Relaxed crystal structures

Fe6CoGe (R-3m), relaxed in r2SCAN:
{"group": "R-3m", "cell": {"a": 4.051, "c": 19.955}, "sites": [["Fe", "6c", 0, 0, 0.1215], ["Fe", "6c", 0, 0, 0.2478], ["Fe", "6c", 0, 0, 0.3722], ["Co", "3a", 0, 0, 0], ["Ge", "3b", 0, 0, 0.5]]}

FeCoB2 (Pmc21), relaxed in r2SCAN:
{"group": "Pmc2_1", "cell": {"a": 2.974, "b": 3.954, "c": 5.296}, "sites": [["Fe", "2a", 0, 0.1219, 0], ["Co", "2b", 0.5, 0.3709, 0.3553], ["B", "2a", 0, 0.3803, 0.6423], ["B", "2b", 0.5, 0.1385, 0.7118]]}

Fe7Ga3 (R-3m), relaxed in r2SCAN:
{"group": "R-3m", "cell": {"a": 4.11, "c": 25.269}, "sites": [["Ga", "3a", 0, 0, 0], ["Ga", "6c", 0, 0, 0.2053], ["Fe", "6c", 0, 0, 0.1018], ["Fe", "6c", 0, 0, 0.3023], ["Fe", "6c", 0, 0, 0.3999], ["Fe", "3b", 0, 0, 0.5]]}
